Relaxed structures from a DFT study of these cases:
- bulk wurtzite GaN; stress-free
- bulk CsCl-type RuAl; stress-free
- a shorted capacitor of wurtzite GaN (0001) between RuAl(110) electrodes; 8 cation planes thick, CsCl-type RuAl strained to fit the film, abrupt single-domain model

They can include metastable forms, forms that only their symmetry keeps from distorting, and reference structures, such as a clean host or a free molecule. Many lattices were held, and may come from another functional. Learned potentials proposed many of the starting structures, and made any amorphous part.

A periodic stack of film and electrode (20 Al, 40 Ga, 40 N and 20 Ru atoms), relaxed in r2SCAN+rVV10 with its third lattice vector free:
120
Lattice="0 5.5101 0 -7.9532 2.7551 0 0.9555 -0.6629 32.1949" pbc="T T T"
Ga -4.794 2.701 0.048
Ga -1.648 2.7 0.037
Ga -6.408 5.482 0.019
Ga -3.22 5.464 0.044
Ga -0.025 5.486 0.012
N -4.793 2.735 1.994
N -1.648 2.735 1.986
N -6.412 5.487 1.98
N -3.219 5.467 1.99
N -0.026 5.489 1.975
Ga -1.625 0.888 2.615
Ga -6.397 3.652 2.621
Ga -0.045 3.653 2.615
Ga -4.813 6.397 2.618
Ga -3.218 3.65 2.654
N -1.633 0.893 4.565
N -6.403 3.649 4.569
N -3.223 3.648 4.59
N -0.045 3.649 4.565
N -4.815 6.402 4.567
Ga -0.043 -0.026 5.208
Ga -4.818 2.726 5.216
Ga -1.629 2.728 5.217
Ga -6.407 5.487 5.209
Ga -3.224 5.488 5.216
N -0.047 -0.023 7.156
N -4.819 2.732 7.161
N -1.635 2.73 7.161
N -6.409 5.488 7.156
N -3.227 5.489 7.161
Ga -1.636 0.894 7.804
Ga -6.411 3.652 7.799
Ga -3.227 3.651 7.799
Ga -0.046 3.651 7.801
Ga -4.819 6.406 7.802
N -1.64 0.894 9.75
N -3.23 3.65 9.745
N -6.412 3.65 9.747
N -0.049 3.65 9.746
N -4.821 6.405 9.746
Ga -0.049 -0.025 10.389
Ga -4.82 2.731 10.389
Ga -1.64 2.734 10.388
Ga -6.411 5.489 10.387
Ga -3.232 5.485 10.39
N -0.052 -0.028 12.337
N -4.82 2.728 12.335
N -1.642 2.732 12.333
N -6.413 5.488 12.331
N -3.235 5.484 12.335
Ga -1.646 0.895 12.971
Ga -3.231 3.649 12.982
Ga -0.051 3.642 12.982
Ga -6.412 3.651 12.964
Ga -4.824 6.402 12.985
N -1.65 0.897 14.917
N -3.233 3.65 14.931
N -0.053 3.641 14.934
N -6.412 3.653 14.907
N -4.826 6.4 14.935
Ga -0.052 -0.015 15.526
Ga -4.829 2.735 15.556
Ga -1.648 2.725 15.586
Ga -6.415 5.473 15.587
Ga -3.232 5.486 15.58
N -0.039 -0.013 17.466
N -4.86 2.724 17.502
N -1.668 2.713 17.537
N -6.404 5.451 17.543
N -3.201 5.475 17.533
Ga -6.449 7.298 18.147
Ga -3.297 1.805 18.232
Ga -1.578 4.561 18.189
Ga -0.073 1.795 18.263
Ga -4.777 4.544 18.26
Ru -0.246 0.208 20.473
Ru -4.209 2.988 20.521
Ru -0.227 3.055 20.577
Ru -4.227 5.781 20.584
Al -6.22 4.386 20.748
Al -2.189 1.635 20.753
Al -2.261 4.388 20.796
Al -6.191 7.15 20.839
Al -4.214 1.638 22.847
Al -0.236 1.631 22.793
Al -4.209 4.389 22.829
Al -0.234 4.396 22.848
Ru -6.2 3.022 22.908
Ru -2.223 3.011 22.89
Ru -6.2 5.761 22.901
Ru -2.221 5.772 22.896
Ru -0.237 0.267 25.059
Al -2.227 1.641 25.088
Ru -4.212 3.014 25.064
Ru -0.236 3.004 25.056
Al -6.197 4.394 25.095
Al -2.218 4.386 25.09
Ru -4.206 5.765 25.063
Al -6.202 7.142 25.081
Ru -6.19 5.771 27.25
Al -4.209 1.646 27.306
Al -0.236 1.647 27.306
Ru -6.21 3.013 27.252
Ru -2.223 3.01 27.291
Al -4.209 4.384 27.292
Al -0.24 4.384 27.279
Ru -2.224 5.776 27.251
Al -6.211 4.387 29.297
Al -2.225 4.35 29.327
Al -6.185 7.15 29.304
Al -2.225 1.685 29.403
Ru -0.285 0.25 29.56
Ru -4.17 5.761 29.556
Ru -4.271 3.024 29.686
Ru -0.164 3.024 29.677
N -2.272 2.995 31.377
N -0.682 0.217 31.646
N -5.4 2.981 31.579
N 0.879 2.978 31.592
N -3.844 5.731 31.651
